Relaxed structures: amorphous La39Zr32Ti18Hf11 oxide

A learned potential made each cell by melting and quenching, and DFT then relaxed it at 0 K.

A cell of the glass, with its volume free (Hf4La14O63Ti6Zr11), relaxed in r2SCAN+rVV10:
98
Lattice="11.0642 0 0 0 11.0642 0 0 0 11.0642" pbc="T T T"
O 2.156 5.016 0.022
O 3.297 0.669 0.094
La 4.249 9.67 0.097
O 7.506 2.704 0.201
O 10.289 5.639 0.332
O 7.677 9.768 0.327
Zr 1.638 1.829 0.392
Zr 9.148 4.031 0.489
La 9.156 7.619 0.469
O 10.392 9.599 0.643
La 9.205 0.68 0.759
La 2.871 6.934 0.853
O 1.888 9.133 0.938
La 5.402 1.693 1.006
O 3.46 3.059 0.965
Ti 6.135 6.106 1.048
O 5.207 7.754 1.117
O 1.064 3.176 1.891
O 0.575 0.603 1.962
O 4.212 5.387 2.039
O 9.343 2.765 2.115
O 7.494 7.157 2.074
Ti 2.469 4.261 2.189
O 6.765 4.726 2.343
O 7.433 0.881 2.421
Zr 0.49 9.677 2.375
O 4.852 10.894 2.38
O 1.594 5.906 2.612
O 10.6 7.734 2.731
La 6.882 9.494 2.655
O 5.338 2.584 3.185
Zr 7.638 2.71 3.356
O 9.377 5.235 3.399
O 9.52 10.108 3.359
Ti 11.052 5.975 3.635
La 0.099 2.119 3.755
O 3.016 3.774 3.837
Zr 4.98 4.644 3.786
Zr 7.621 6.212 3.964
O 5.664 6.601 4.218
Zr 4.822 0.725 4.289
O 0.849 9.489 4.339
O 8.029 8.176 4.431
Ti 9.888 8.613 4.502
O 2.765 0.703 4.609
O 9.108 2.454 4.721
O 0.481 4.375 4.692
O 5.879 10.141 4.748
O 7.019 4.232 4.783
O 6.623 1.636 5.024
O 10.618 6.883 5.173
La 8.379 0.292 5.827
O 4.605 4.475 5.788
O 10.878 0.679 5.854
Zr 1.582 10.701 5.87
La 9.666 4.514 6.111
La 5.959 8.205 6.185
O 9.687 9.212 6.198
La 2.53 3.504 6.293
Hf 6.128 3.224 6.369
O 7.767 6.263 6.38
O 4.555 1.973 6.577
O 3.545 9.958 6.829
O 3.828 7.267 7.082
O 1.162 8.819 7.098
O 1.873 1.161 7.286
O 7.864 2.323 7.269
O 7.205 9.95 7.311
O 0.299 3.672 7.469
Ti 2.806 8.663 7.846
O 9.912 6.164 7.941
Hf 10.293 8.196 7.855
O 6.421 4.376 8.084
La 10.875 1.54 8.364
O 3.251 4.881 8.373
O 6.08 7.178 8.433
La 3.813 0.81 8.519
Zr 7.805 6.039 8.467
Ti 4.425 6.411 8.675
O 10.274 10.006 8.81
O 8.523 8.037 9.075
Zr 7.302 2.783 9.22
O 8.737 4.222 9.325
O 2.525 9.931 9.282
Zr 7.568 10.036 9.274
La 0.44 5.046 9.442
O 8.33 0.855 9.473
O 2.152 2.661 9.594
O 0.435 7.703 9.559
O 3.464 7.675 9.561
O 5.63 10.571 9.607
O 5.202 2.562 9.714
Hf 3.681 3.934 10.138
Hf 0.716 9.625 10.196
O 0.504 0.563 10.348
O 4.848 5.578 10.489
O 10.564 2.915 10.675
O 7.461 5.895 10.844

A cell of the glass, with its volume free (Hf4La14O67Ti7Zr12), relaxed in r2SCAN+rVV10:
104
Lattice="11.3804 0 0 0 11.3804 0 0 0 11.3804" pbc="T T T"
Hf 4.305 10.756 0.006
O 3.504 4.024 0.092
O 5.278 8.814 0.178
O 8.926 1.132 0.369
O 3.463 1.11 0.5
O 6.221 11.309 0.509
Ti 3.286 8.107 0.565
O 5.829 2.897 0.979
La 5.502 5.148 1.088
O 2.813 9.857 1.076
La 10.787 8.504 1.179
O 1.553 5.067 1.45
Zr 7.025 9.382 1.439
O 7.87 4.936 1.528
O 9.816 6.424 1.499
O 0.391 2.127 1.664
La 2.73 2.701 2.03
La 10.589 4.199 1.964
O 6.465 7.233 1.993
La 7.338 1.668 2.143
O 11.191 10.793 2.236
O 3.667 7.637 2.28
O 8.582 8.51 2.538
O 7.747 10.834 2.784
Zr 8.282 6.445 2.903
O 0.815 7.961 2.953
O 9.446 2.347 3.178
Zr 11.166 1.071 3.316
O 4.487 5.468 3.276
La 1.999 9.93 3.377
Ti 5.258 7.332 3.504
La 2.108 6.207 3.626
O 5.984 9.104 3.586
O 1.745 1.093 3.757
O 4.208 2.871 3.84
O 6.982 3.101 4.039
O 0.947 4.124 4.019
O 9.243 5.01 4.045
O 6.609 6.233 4.373
Zr 8.038 9.595 4.434
O 3.869 10.709 4.423
Zr 5.46 4.233 4.733
O 9.358 7.992 4.862
Zr 8.778 3.261 5.017
O 4.053 7.859 4.968
O 10.667 1.858 5.309
O 0.391 10.206 5.258
O 6.684 11.151 5.346
La 3.507 1.388 5.463
Hf 5.105 9.658 5.583
O 1.354 7.255 5.709
Hf 0.416 3.494 5.795
Zr 11.082 8.421 5.93
O 6.893 8.663 5.876
O 3.879 5.349 6.041
O 9.11 10.531 6.164
O 7.257 4.383 6.298
O 4.96 3.097 6.416
La 7.867 6.672 6.532
O 10.053 4.142 6.553
Ti 7.694 0.119 6.817
O 8.231 1.914 6.786
O 1.565 2.093 6.782
Zr 3.131 7.096 6.874
O 4.599 11.249 6.907
La 11.265 0.282 7.248
O 1.268 4.53 7.329
O 9.947 7.287 7.34
O 4.2 8.8 7.371
Ti 4.445 4.359 7.661
O 11.305 9.355 7.846
Hf 7.669 3.465 8.115
Ti 3.841 10.44 8.328
O 2.071 10.72 8.302
O 4.383 6.228 8.356
O 1.7 7.265 8.378
O 7.274 10.732 8.396
Ti 1.637 3.138 8.547
O 3.447 3.127 8.637
La 10.936 5.636 8.612
O 7.023 7.783 8.558
O 5.884 4.128 8.741
O 8.622 4.964 8.934
La 9.137 8.982 8.996
O 0.55 1.886 9.209
O 9.647 0.078 9.292
Zr 1.387 8.961 9.385
O 7.247 2.037 9.511
O 4.666 0.139 9.576
Zr 5.503 7.387 9.704
O 1.369 4.543 9.888
O 3.44 9.205 9.953
Zr 7.872 0.274 10.293
La 4.973 2.393 10.349
O 9.924 7.162 10.281
O 0.073 9.784 10.633
O 6.685 6.178 10.702
La 11.113 0.742 11.14
O 10.059 4.254 11.094
Zr 8.742 5.672 11.053
O 3.951 6.506 11.07
Ti 2.305 5.387 11.202
O 8.225 9.606 11.206
O 1.637 7.5 11.281

A cell of the glass, with its volume free (Hf4La14O63Ti6Zr11), relaxed in r2SCAN+rVV10:
98
Lattice="11.0971 0 0 0 11.0971 0 0 0 11.0971" pbc="T T T"
La 8.745 0.451 0.05
Zr 1.1 5.248 0.205
O 2.046 7.047 0.254
Zr 8.794 4.648 0.441
O 1.442 9.997 0.363
La 4.874 3.061 0.573
O 5.892 7.606 0.643
O 9.137 2.721 0.683
O 0.711 3.174 0.903
Zr 5.839 9.85 0.852
Zr 0.508 8.309 1.02
O 6.137 0.813 1.223
O 10.709 6.267 1.378
La 3.787 7.1 1.79
Ti 10.537 2.324 1.935
O 10.031 9.218 1.921
O 4.184 9.482 1.914
La 2.606 0.23 2.01
La 8.279 7.696 2.034
O 2.171 5.104 2.114
O 4.849 4.842 2.187
O 7.969 5.212 2.22
O 8.876 0.992 2.482
O 0.465 0.959 2.611
O 3.578 2.462 2.578
O 1.558 8.199 2.776
O 6.947 9.836 2.772
Hf 6.951 0.859 3.201
O 10.206 3.568 3.185
Ti 3.254 4.073 3.23
Zr 6.416 5.032 3.517
O 6.43 7.062 3.517
O 6.697 2.84 3.571
La 0.302 5.515 3.723
La 10.249 10.75 4.04
O 3.381 6.921 4.161
O 9.595 6.902 4.29
O 2.329 10.559 4.339
O 1.935 3.921 4.518
O 5.187 0.355 4.577
O 4.545 4.58 4.696
Zr 2.115 8.541 4.689
O 8.046 0.717 4.931
La 6.31 8.872 4.911
La 8.825 3.005 5.057
O 0.197 8.912 5.262
O 7.231 4.778 5.411
O 8.687 9.307 5.436
Ti 3.701 11.047 5.557
O 10.744 1.52 5.7
Ti 9.747 7.888 5.776
O 3.891 9.161 5.835
O 2.844 1.607 5.899
O 10.751 4.283 5.879
Hf 3.649 6.029 5.953
La 4.936 2.764 6.091
Zr 1.139 2.778 6.185
O 1.833 6.997 6.164
O 5.451 6.958 6.255
O 8.412 7.028 6.935
O 7.005 2.321 7.033
O 2.999 4.256 6.966
Hf 6.896 5.784 7.116
La 8.204 0.223 7.276
O 4.445 0.155 7.372
O 10.704 7.432 7.504
O 6.951 9.523 7.594
O 5.436 4.503 7.847
La 10.369 5.02 8.038
O 3.524 6.755 8.04
La 4.843 8.787 8.144
O 0.689 3.043 8.205
O 8.107 4.435 8.206
Zr 1.478 7.505 8.231
O 2.203 9.305 8.587
Ti 6.889 3.066 8.749
O 1.903 0.757 8.87
Zr 3.507 4.881 8.885
O 6.451 6.996 8.915
O 9.8 10.412 8.861
O 1.433 5.707 9.143
La 8.722 8.272 9.125
Zr 3.924 0.68 9.275
O 5.005 2.423 9.256
O 7.758 1.642 9.382
Hf 0.655 10.309 9.615
O 11.09 8.341 10.003
Zr 1.232 2.305 10.081
O 4.852 10.231 10.127
O 10.451 4.657 10.329
O 2.594 3.885 10.41
O 4.64 5.48 10.515
Ti 6.328 6.248 10.548
O 6.944 4.264 10.648
O 11.021 0.904 10.666
O 8.248 6.588 10.871
O 3.088 1.429 11.038
O 7.678 9.477 11.021

A cell of the glass, with its volume free (Hf4La14O67Ti7Zr12), relaxed in r2SCAN+rVV10:
104
Lattice="11.2215 0 0 0 11.2215 0 0 0 11.2215" pbc="T T T"
O 1.692 5.429 0.22
La 1.608 8.944 0.448
O 6.915 3.221 0.573
O 10.92 10.408 0.557
Zr 0.853 1.216 0.697
O 3.997 4.494 0.737
O 2.418 11.211 0.741
O 10.57 6.331 0.787
Ti 6.318 5.07 1.034
Ti 3.337 6.337 0.993
Zr 6.489 1.291 1.063
O 1.971 2.873 1.261
O 10.107 3.186 1.314
O 8.64 0.433 1.411
O 5.097 6.627 1.628
O 3.936 9.064 1.606
Ti 5.707 8.867 1.693
O 4.571 1.755 1.841
O 7.723 5.822 1.802
O 9.103 8.741 1.988
Ti 3.817 3.36 2.205
La 0.431 4.755 2.259
O 2.173 6.831 2.283
O 5.947 10.678 2.324
O 0.014 0.931 2.505
Zr 10.334 10.164 2.636
Hf 9.475 2.048 2.841
O 7.333 1.833 2.94
O 5.424 4.214 2.889
O 1.263 9.764 2.861
La 3.523 10.906 2.912
O 6.528 8.244 3.221
O 2.625 3.895 3.54
La 8.698 7.473 3.923
O 11.142 3.044 4.105
O 9.468 0.353 4.155
O 8.774 3.445 4.171
La 5.11 6.552 4.206
Zr 6.701 3.338 4.293
O 10.85 6.06 4.35
La 1.566 7.792 4.333
O 10.563 8.987 4.298
O 3.78 8.675 4.428
La 7.015 11.063 4.508
O 2.49 1.167 4.737
O 5.32 2.006 4.798
Zr 1.673 3.054 5.129
O 6.842 5.174 5.193
O 3.106 6.11 5.285
La 0.554 10.916 5.273
O 8.08 9.25 5.47
O 4.939 10.744 5.707
Hf 9.664 2.747 5.916
O 7.743 1.94 5.967
Ti 10.724 5.842 6.143
Zr 4.04 1.261 6.239
O 1.967 9.377 6.246
O 0.225 1.777 6.26
O 5.612 7.684 6.313
O 0.977 4.495 6.417
Zr 4.193 8.975 6.404
O 9.339 7.126 6.516
O 3.442 3.327 6.651
O 9.496 4.535 6.689
O 0.843 6.909 6.849
Zr 2.64 5.636 7.102
Zr 8.752 9.04 7.272
La 7.475 5.744 7.424
O 2.613 0.63 7.53
O 10.71 9.831 7.46
O 5.122 5.452 7.704
O 5.368 1.553 7.82
O 3.098 7.621 7.843
O 7.599 10.743 7.786
Hf 7.472 1.575 7.971
O 9.431 2.119 7.967
Zr 1.203 8.644 8.075
La 0.351 0.919 8.445
Zr 4.828 3.563 8.368
O 6.979 3.517 8.53
O 7.477 8.043 8.586
O 5.022 9.63 8.636
O 3.068 4.828 8.968
La 4.999 7.266 9.298
O 1.688 10.011 9.447
O 0.526 7.487 9.645
Hf 6.757 10.066 9.618
La 3.638 0.32 9.712
O 9.436 5.695 9.694
O 0.285 4.05 9.905
O 7.843 0.951 10.045
O 1.717 1.78 10.047
O 4.156 2.688 10.008
O 8.786 9.664 10.136
La 9.057 3.42 10.314
Ti 0.007 5.864 10.362
O 10.441 1.325 10.504
Zr 2.356 3.698 10.495
O 6.541 5.772 10.591
O 3.284 7.448 10.826
O 5.666 0.026 10.87
Ti 9.312 11.173 11.006
La 8.476 7.338 11.177
O 6.396 8.66 11.161

A cell of the glass, with its volume free (Hf4La14O63Ti6Zr11), relaxed in r2SCAN+rVV10:
98
Lattice="11.1178 0 0 0 11.1178 0 0 0 11.1178" pbc="T T T"
O 9.139 0.571 0.038
O 4.238 8.415 0.045
La 8.58 4.689 0.466
O 1.822 7.14 0.479
O 4.988 6.04 0.635
O 6.809 9.269 0.71
La 4.825 3.591 0.834
O 2.37 4.492 1.008
O 10.872 8.962 1.097
O 6.904 1.432 1.174
O 3.447 1.577 1.211
O 10.898 5.372 1.155
La 5.069 10.622 1.31
O 7.431 6.816 1.496
Ti 8.639 1.178 1.672
O 0.688 0.105 1.756
Zr 3.465 6.975 1.765
O 9.384 2.78 1.923
O 6.787 4.352 2.01
La 1.447 2.322 2.108
La 8.686 8.704 2.203
O 2.872 9.234 2.347
Ti 1.042 9.536 2.306
Ti 6.127 6.037 2.673
O 5.095 7.723 2.756
O 4.359 5.202 2.914
O 9.018 11.05 2.966
Zr 0.257 5.839 3.116
O 2.108 6.82 3.436
O 10.184 7.358 3.441
O 5.854 10.425 3.698
La 7.941 3.682 3.912
O 1.299 4.146 3.858
O 0.312 9.675 3.95
O 9.904 4.886 4.174
O 6.958 5.892 4.236
O 8.017 8.777 4.431
La 4.095 8.972 4.487
Zr 10.315 0.224 4.656
O 0.848 1.447 4.716
O 9.347 2.019 4.812
La 3.233 4.998 4.936
Ti 6.993 10.123 5.092
O 6.471 2.625 5.225
O 3.251 2.246 5.349
La 8.898 6.795 5.467
O 2.679 10.413 5.701
La 11.001 3.49 5.769
O 8.661 10.95 5.91
O 3.877 7.082 6.002
La 1.028 8.629 6.044
O 0.207 6.392 6.099
O 5.895 9.036 6.148
Ti 2.111 0.996 6.209
O 6.249 0.446 6.274
O 0.137 10.72 6.442
Zr 4.954 2.194 6.452
O 8.533 3.91 6.493
Zr 7.993 1.783 6.597
O 4.669 4.174 6.887
O 9.444 8.646 7.096
O 1.93 4.755 7.15
O 7.24 6.769 7.223
Zr 5.293 7.433 7.426
O 9.841 1.773 7.475
O 3.766 0.899 7.596
O 1.36 2.052 7.644
Zr 9.715 10.583 7.87
O 6.536 2.357 8.073
Hf 0.574 6.047 8.073
La 7.238 4.641 8.301
O 1.068 7.983 8.31
La 5.62 10.529 8.255
O 9.708 6.107 8.375
O 3.922 8.726 8.379
Hf 3.501 4.717 8.467
O 7.927 0.301 8.556
O 5.035 5.995 8.827
Zr 8.584 7.766 8.761
O 0 0.283 9.077
O 6.568 8.459 9.076
Zr 10.871 2.419 9.177
O 2.299 6.09 9.451
O 0.403 4.428 9.595
O 9.637 9.316 9.664
La 2.83 1.16 9.803
O 8.992 2.968 9.79
O 3.641 3.315 9.775
Zr 2.595 8.267 9.833
Hf 7.286 1.654 10.086
O 7.726 6.381 10.105
O 5.424 0.648 10.225
O 6.643 3.54 10.479
O 1.849 10.021 10.459
O 0.751 1.836 10.879
Zr 10.958 10.612 10.912
Hf 6.183 7.551 10.981
Ti 1.265 5.371 11.092

A cell of the glass, with its volume free (Hf4La14O65Ti6Zr12), relaxed in r2SCAN+rVV10:
101
Lattice="11.259 0 0 0 11.259 0 0 0 11.259" pbc="T T T"
O 2.773 9.49 0.071
La 6.915 4.63 0.23
Hf 2.123 1.744 0.353
O 1.873 5.495 0.543
Hf 1.986 7.558 0.457
O 8.161 9.376 0.487
O 4.522 5.141 0.57
O 6.036 2.363 0.655
O 0.479 2.684 1.243
La 10.423 9.486 1.196
La 7.038 0.247 1.425
O 3.818 7.55 1.375
O 6.457 6.804 1.501
O 5.796 9.493 1.643
O 9.398 0.937 1.7
O 3.098 2.984 1.707
Zr 9.747 3.007 1.704
O 10.909 4.985 1.728
O 2.12 0.486 1.991
O 9.335 7.569 2.217
Zr 1.521 4.264 2.323
O 1.392 8.237 2.321
Hf 7.448 8.393 2.258
La 3.583 9.811 2.385
O 4.703 0.735 2.509
Zr 4.652 6.024 2.451
Ti 5.531 2.584 2.583
O 5.908 4.372 2.591
O 8.578 4.525 2.619
O 8.493 10.055 2.969
O 7.08 1.999 3.255
O 2.751 5.61 3.312
Zr 9.903 5.959 3.32
Ti 3.104 1.438 3.35
Zr 9.444 0.442 3.769
O 9.878 2.447 3.855
O 1.775 2.737 3.929
O 4.148 7.948 3.896
O 4.373 2.691 4.11
O 0.202 4.772 4.192
O 10.978 10.493 4.209
Zr 1.742 7.431 4.332
O 7.019 8.143 4.31
O 2.847 0.172 4.67
O 5.254 5.738 4.663
O 11.042 7.41 4.666
La 7.271 4.308 4.893
Zr 0.195 2.847 5.074
O 8.916 5.859 5.068
Ti 5.463 7.529 5.067
O 8.267 0.064 5.285
O 2.198 8.953 5.581
La 3.377 4.258 5.663
La 9.088 9.029 5.699
Zr 1.056 10.669 5.84
O 2.075 6.245 5.944
O 11.194 1.166 6.148
O 5.529 3.483 6.603
O 1.189 3.603 6.642
O 4.989 8.343 6.59
La 10.898 5.638 6.682
La 4.339 10.714 6.789
O 8.834 3.566 6.908
O 11.051 9.562 6.973
La 7.772 1.254 7.131
O 6.697 5.753 7.072
O 2.24 0.122 7.489
O 9.363 7.564 7.676
O 8.214 10.278 7.693
La 2.922 7.503 7.761
O 5.565 0.924 7.975
O 3.842 5.187 8.021
Ti 5.627 4.467 8.105
La 0.632 1.917 8.438
O 0.614 6.698 8.467
Zr 7.632 6.73 8.523
O 10.762 4.034 8.712
O 9.441 1.71 8.79
Ti 8.985 3.466 8.809
Zr 10.996 8.532 8.777
O 4.149 9.701 8.937
O 7.041 3.246 9.01
O 1.604 9.173 8.953
O 7.061 8.447 9.394
O 4.699 3.498 9.629
O 8.728 5.501 9.6
O 6.012 5.976 9.64
Zr 8.164 10.097 9.668
Ti 2.651 10.466 9.754
Zr 5.485 1.67 9.88
O 10.121 9.884 10.022
O 3.155 6.93 10.053
O 1.965 3.325 10.174
O 7.04 0.353 10.307
O 1.242 0.485 10.256
Hf 3.347 4.854 10.258
O 3.781 0.822 10.566
La 10.955 5.297 10.6
La 5.201 8.068 10.777
O 0.083 7.724 10.977
O 9.138 3.483 11.14
